Relaxed surfaces of CsAl2Ti2F15 (C2)

Miller indices refer to the conventional cell with roughly a = 9.1 Å, b = 5.0 Å, c = 12.6 Å, beta = 105.8°. A slab's termination, or an adsorbate's site, needn't be the most stable one. Unless it was free, the lattice is the bulk crystal's, which may come from another functional.

A (51-2) slab (14 Al, 7 Cs, 105 F and 14 Ti atoms), relaxed in r2SCAN with the first 61 atoms held:
140
Lattice="12.4237 0 0 -2.8897 12.9058 0 0 0 30.7458" pbc="T T F"
F 2.218 9.49 12.559
F 3.275 3.094 12.814
F 6.697 9.226 12.888
Al 4.87 2.263 13.061
F 7.959 11.683 13.15
F 6.431 1.378 13.33
F -0.059 8.126 13.317
F 3.473 5.657 13.446
Cs -0.178 1.531 13.534
F 4.605 7.908 13.506
F 0.263 10.702 13.699
Al 4.507 12.787 13.664
F 7.344 4.709 13.847
F 1.177 4.476 13.99
F 8.541 6.974 14.011
F 5.488 11.304 13.996
Ti 1.098 9.211 14.169
F 4.115 1.141 14.268
Ti 7.263 10.503 14.305
F 5.255 3.43 14.393
F 8.842 9.648 14.43
F 2.282 7.651 14.523
F 8.593 0.877 14.597
Al 3.877 6.82 14.77
F 9.855 3.334 14.859
F 5.438 5.935 15.039
F -1.052 12.683 15.026
Cs -1.171 6.088 15.243
F 2.48 10.214 15.155
F 3.612 12.465 15.215
F 2.16 2.353 15.408
Al 6.404 4.438 15.373
F 6.351 9.266 15.556
F 7.385 2.955 15.705
F 0.184 9.033 15.699
F 7.548 11.531 15.72
Ti 2.994 0.862 15.878
Ti 9.16 2.154 16.014
F 3.122 5.698 15.977
F 10.739 1.3 16.139
F 4.262 7.987 16.102
F 1.289 12.208 16.231
F 7.6 5.434 16.306
Al 2.884 11.377 16.479
F 8.862 7.891 16.568
F 0.845 4.334 16.735
F 4.446 10.492 16.748
F 4.376 1.865 16.864
F 5.509 4.116 16.924
Cs -2.164 10.645 16.952
F 1.167 6.91 17.117
Al 5.411 8.995 17.081
F 8.248 0.917 17.265
F 2.081 0.684 17.408
F 9.445 3.183 17.429
F 6.392 7.512 17.414
Ti 2.001 5.419 17.587
Ti 8.167 6.711 17.723
F 2.129 10.255 17.686
F 9.746 5.856 17.848
F 3.269 12.544 17.811
F 2.159 7.224 7.012
F 3.294 9.644 7.368
Cs 0.9 4.65 8.181
Ti 2.55 8.376 8.325
F 3.627 4.972 8.435
F 7.916 0.503 8.476
F 0.854 8.881 8.508
F 4.344 7.474 8.647
F 6.891 3.551 8.717
F 3.129 0.986 9.486
F 2.291 6.852 9.614
Al 3.995 6.049 9.715
F 2.854 9.534 9.999
F 5.575 5.199 10.087
F 6.543 11.871 10.075
Ti 8.323 0.375 10.166
F -0.93 11.625 10.169
F 9.679 1.519 10.299
Al 6.571 3.688 10.335
Cs 8.773 9.908 10.251
F 3.914 11.918 10.421
F 6.436 8.427 10.5
F 7.113 1.94 10.602
Ti 0.225 12.8 10.845
F 3.216 4.867 10.907
F 1.497 11.441 11.027
F 4.298 7.143 11.139
F 7.821 4.54 11.215
F 8.924 7.075 11.349
Al 3.125 10.598 11.385
F 1.02 3.517 11.519
F 4.441 1.031 11.774
F 5.544 3.339 11.781
F 4.611 9.739 11.753
Al 5.532 8.172 11.925
F 1.202 6.135 11.987
F 1.981 0.397 12.105
F 8.329 0.182 12.19
Ti 2.067 4.679 12.435
F 6.508 6.675 12.362
Ti 8.305 5.949 12.578
F 9.847 5.062 12.786
F 3.308 11.749 12.812
F 3.14 3.857 17.869
F 6.561 10.037 18.119
Al 4.692 3.003 18.196
F 6.294 2.107 18.507
F 4.459 8.653 18.533
F 3.393 6.38 18.563
Al 7.29 0.653 18.657
F 7.232 5.603 19.098
F 8.436 7.786 19.125
F 0.013 10.472 19.083
F 1.166 5.137 19.198
F 1.839 8.245 19.196
F 5.222 12.043 19.17
F 7.667 12.875 19.162
F 3.914 2.04 19.389
Cs 0.931 2.154 19.498
F 5.031 4.298 19.504
Ti 7.032 11.263 19.49
F 8.656 10.557 19.55
Ti 1.665 10.111 19.682
Al 3.558 7.681 19.806
F 8.075 1.406 20.048
F 2.343 11.699 20.068
F 10.381 2.568 20.248
F 5.217 6.904 20.17
Al 6.081 5.357 20.374
F 3.421 9.341 20.528
F 7.217 3.7 20.593
Ti 8.862 2.997 21.062
F 2.817 6.838 21.09
Cs -0.138 6.874 21.157
F 6.615 11.02 21.158
F 0.925 9.654 21.255
F 9.467 4.599 21.524
F 6.255 5.483 22.009
F 8.811 2.18 22.593

A (112) slab (8 Al, 4 Cs, 60 F and 8 Ti atoms), relaxed in r2SCAN with the first 35 atoms held:
80
Lattice="5.1844 0 0 1.7405 15.9508 0 0 0 30.5685" pbc="T T F"
F 3.528 15.939 13.128
F 4.322 0.451 13.156
Ti 1.948 14.739 13.285
F 1.707 4.812 13.541
F 2.928 13.262 13.544
F 5.586 13.906 13.52
Al 2.837 1.395 13.592
F 4.376 5.263 13.587
Al 5.417 3.79 13.77
F 1.335 2.354 13.959
F 3.934 2.778 14.015
Cs 2.165 10.282 14.014
Ti 2.806 6.33 14.154
F 3.789 7.791 14.526
F 1.303 7.184 14.624
F 4.783 11.65 14.817
F 2.105 15.135 15.21
F 2.929 0.751 15.283
F 5.512 4.06 15.562
F 3.037 5.596 15.752
F 6.333 13.105 16.442
F 3.683 13.568 16.469
Ti 4.753 11.905 16.598
F 3.207 11.072 16.833
F 4.512 1.978 16.855
F 1.997 2.429 16.901
F 5.733 10.428 16.857
Al 2.198 14.512 16.905
Al 3.038 0.956 17.083
Cs 4.97 7.449 17.328
F 5.88 15.471 17.273
F 3.295 15.894 17.329
Ti 0.426 3.496 17.468
F 1.41 4.957 17.839
F 4.108 4.35 17.938
F 2.619 1.506 8.129
F 5.197 9.551 8.674
F 4.153 2.886 9.738
F 1.442 3.296 9.66
F 1.631 7.865 9.802
Ti 2.578 1.542 9.886
F 4.056 7.577 9.962
F 3.518 0.069 10.147
F 1.009 0.819 10.18
Al 5.25 4.108 10.346
F 3.806 5.215 10.303
F 1.202 5.538 10.431
Ti 5.28 9.198 10.424
Al 2.669 6.663 10.488
F 6.331 10.606 10.838
Cs 4.512 13.094 10.81
F 3.801 10.043 10.989
F 1.968 14.47 11.489
F 2.754 2.017 11.836
F 5.318 3.573 11.973
F 5.597 8.302 11.976
F 2.754 6.85 12.181
F 2.38 8.642 18.057
F 4.916 12.26 18.5
F 2.297 13.87 18.537
F 3.124 1.125 18.881
F 0.673 2.774 19.051
F 3.822 10.23 19.601
F 1.156 10.442 19.67
Ti 2.385 8.877 19.95
F 3.59 7.49 20.029
F 1.037 7.658 20.066
Al 4.964 11.466 20.267
Al 2.347 13.946 20.272
F 6.442 15.361 20.412
F 3.698 15.089 20.45
F 3.494 12.656 20.551
F 6.169 12.907 20.605
Cs 2.477 4.849 20.73
Ti 3.188 0.696 20.918
F 4.21 2.142 21.08
F 1.718 1.632 21.212
F 2.46 9.228 21.673
F 4.979 10.991 21.857
F 3.377 0.064 22.538

A (111) slab (6 Al, 3 Cs, 45 F and 6 Ti atoms), relaxed in r2SCAN with the first 22 atoms held:
60
Lattice="5.1844 0 0 -0.639 13.5289 0 0 0 28.1293" pbc="T T F"
F 2.744 3.061 12.097
Cs 2.165 11.593 12.126
F -0.402 13.115 12.569
F 4.376 6.621 12.941
F 1.707 6.173 13.007
Ti 2.806 7.795 13.23
F 3.789 9.302 13.232
Al 0.233 5.238 13.479
F 1.303 8.737 13.476
F 4.322 1.85 13.701
F 1.788 1.395 13.788
Al 2.837 2.872 13.893
F 1.335 3.892 14.014
F 3.934 4.316 13.965
Ti 0.208 0.27 14.234
F 3.207 13.048 14.666
F 0.548 12.43 14.846
F 3.037 7.475 14.958
F 0.328 5.939 15.151
F 2.929 2.662 15.691
F 0.365 1.125 16.003
Cs -0.214 9.656 16.033
F 0.462 9.646 7.033
F -0.103 5.164 8.381
F 2.509 1.548 8.641
Ti -0.054 9.193 8.619
F 1.559 7.923 8.695
F 3.685 10.19 8.742
F 4.018 7.688 8.955
F 1.533 3.776 9.837
Al 2.538 6.97 9.82
F 4.143 3.221 9.927
Al -0.007 4.656 9.987
F 0.751 9.99 9.979
Ti 2.53 2.101 10.306
F 3.576 5.697 10.325
F 1.067 6.22 10.346
F 0.968 1.483 10.843
F 3.435 0.708 10.991
F 2.714 8.024 11.215
F 0.094 4.544 11.832
F 4.497 4.271 16.85
F 1.941 4.63 16.868
Ti 0.449 5.808 17.112
F 1.496 7.274 17.229
F 1.156 13.092 17.165
F 4.175 6.863 17.307
Al 3.102 3.249 17.439
F 2.701 10.843 17.731
Al 0.514 0.822 17.772
F 1.726 2.168 17.83
F 3.725 13.146 17.946
F 4.364 2.037 18.006
Ti 1.985 12.231 18.661
F 0.502 5.543 18.916
F 3.104 4.003 18.989
F 0.618 11.138 19.023
F 1.301 0.232 19.301
Cs 3.037 6.553 19.956
F 2.728 12.287 20.253

A (31-1) slab (10 Al, 5 Cs, 75 F and 10 Ti atoms), relaxed in r2SCAN with the first 31 atoms held:
100
Lattice="8.7305 0 0 2.6991 12.1269 0 0 0 30.1383" pbc="T T F"
F 5.94 4.002 13.266
F 1.321 4.372 13.366
F 7.229 8.303 13.535
F 3.147 7.932 13.569
F 6.898 1.456 13.735
F 2.058 1.856 13.663
F 4.023 5.597 13.848
F 8.157 5.954 13.876
F 10.003 9.576 14.184
F 5.206 10.046 14.285
F 4.579 2.302 14.626
Ti 6.279 2.779 14.788
F 8.096 3.588 14.821
Al 9.286 4.957 14.897
F 1.794 6.281 14.983
Al 3.501 6.89 15.009
F 5.197 7.518 15.037
F 7.594 10.42 15.131
Ti 6.409 9.066 15.179
Cs 2.951 11.979 15.214
F 1.701 3.928 15.854
F 5.813 4.298 15.954
F 2.99 8.229 16.123
F 7.638 7.858 16.157
F 2.659 1.382 16.323
F 6.55 1.782 16.251
F 8.515 5.523 16.436
F 3.918 5.88 16.464
F 5.764 9.502 16.772
F 9.697 9.973 16.873
F 9.071 2.229 17.214
F 8.638 5.597 8.369
F 3.506 6.801 8.422
F 7.392 8.699 8.367
F 4.966 3.326 8.477
F 6.993 1.63 8.75
F 4.929 9.75 8.796
Ti 6.16 2.923 9.674
Ti 6.293 8.987 9.674
F 7.849 3.754 9.803
Al 9.092 5.163 9.896
Cs 2.986 11.888 9.907
Al 3.268 7.057 10.033
F 1.579 6.465 10.055
F 5.037 7.673 10.194
F 1.513 4.031 10.535
F 6.661 10.503 10.505
F 5.581 4.419 10.797
F 2.759 8.517 10.818
F 5.561 1.804 10.891
F 7.361 8.039 11.003
F 2.435 1.596 11.094
F 8.213 5.703 11.3
F 3.684 5.973 11.329
F 9.523 10.127 11.62
F 8.832 2.379 11.946
Ti 1.798 2.85 12.249
F 3.597 3.661 12.221
Al 4.817 5.005 12.382
F 6.03 6.356 12.396
F 9.441 7.616 12.414
Al 7.726 6.986 12.497
F 3.191 10.428 12.492
Ti 10.654 9.152 12.64
Cs 7.083 12.093 12.978
F 3.912 3.437 17.343
Ti 2.037 2.677 17.522
Al 4.985 4.868 17.538
F 6.281 6.18 17.533
Al 7.986 6.813 17.607
F 9.674 7.494 17.637
F 3.384 10.328 17.658
Ti 2.169 9.043 17.857
F 1.677 4.079 18.574
Cs 5.024 0.233 18.727
F 7.47 8.138 18.714
F 5.91 4.022 18.781
F 3.957 5.569 18.797
F 2.378 1.549 18.861
F 3.306 7.901 18.912
F 8.44 5.757 18.966
F 10.212 9.622 19.394
F 5.535 9.809 19.86
F 5.498 7.187 20.062
F 1.875 6.221 20.241
Al 3.7 6.593 20.232
F 4.333 2.657 20.437
F 6.877 2.301 20.502
Ti 6.682 8.636 20.504
Al 8.899 5.707 20.689
F 7.944 9.938 20.69
Ti 5.753 3.643 20.874
F 7.228 4.952 20.888
F 4.446 5.192 21.113
F 8.277 7.316 21.064
F 3.49 7.658 21.546
F 9.459 4.897 22.022
F 6.269 8.602 22.212
Cs 10.268 9.358 22.43
F 5.761 3.429 22.611

A (110) slab (6 Al, 3 Cs, 45 F and 6 Ti atoms), relaxed in r2SCAN with the first 26 atoms held:
60
Lattice="5.1844 0 0 2.1659 12.2334 0 0 0 29.8718" pbc="T T F"
F 3.789 10.416 12.51
F 5.309 5.496 12.64
F 1.041 2.191 12.673
F 6.488 9.959 12.922
F 3.567 1.663 13.041
Ti 2.806 8.987 12.99
F 4.376 7.783 13.091
F 1.707 7.379 13.296
F 2.744 4.14 13.427
Al 5.417 6.643 14.042
F 3.037 9.235 14.729
F 3.934 5.925 14.797
F 0.237 0.997 14.985
F 1.335 5.539 14.979
Cs 4.97 11.646 15.051
Al 2.837 4.534 15.19
F 4.322 3.504 15.335
F 5.512 7.842 15.403
F 1.788 3.1 15.562
Ti 5.392 2.177 16.344
F 6.594 9.829 16.831
F 3.846 1.603 16.993
F 2.929 4.909 16.961
F 4.108 9.372 17.242
Ti 5.611 8.4 17.31
F 1.187 1.075 17.361
F 5.709 8.73 6.431
F 3.757 9.855 7.81
Ti 5.204 8.887 8.083
F 1.624 7.708 8.583
F 4.092 7.595 8.929
F 6.029 10.133 9.021
F 5.141 4.907 9.194
Al 2.591 7.193 9.973
F 2.571 1.648 10.63
F 6.299 6.593 10.671
F 3.617 6.091 10.81
Cs 5.115 0.11 10.902
Al 5.223 5.055 10.88
F 2.732 8.61 10.943
F 1.572 4.12 11.028
F 4.204 3.626 11.267
Ti 2.589 2.789 12.074
F 1.972 7.216 17.311
F 4.518 6.803 17.504
F 5.554 3.569 17.652
Al 3.033 6.112 18.393
F 1.537 5.334 19.021
F 5.788 8.672 19.065
F 4.133 4.956 19.219
F 1.986 2.841 19.434
Al 5.622 3.977 19.494
F 4.536 2.474 19.634
F 3.129 7.326 19.582
F 3.657 0.019 19.758
Cs 3.082 10.108 20.056
Ti 2.991 1.563 20.388
F 1.445 0.745 20.794
F 5.772 4.141 21.149
F 3.512 1.836 22.014
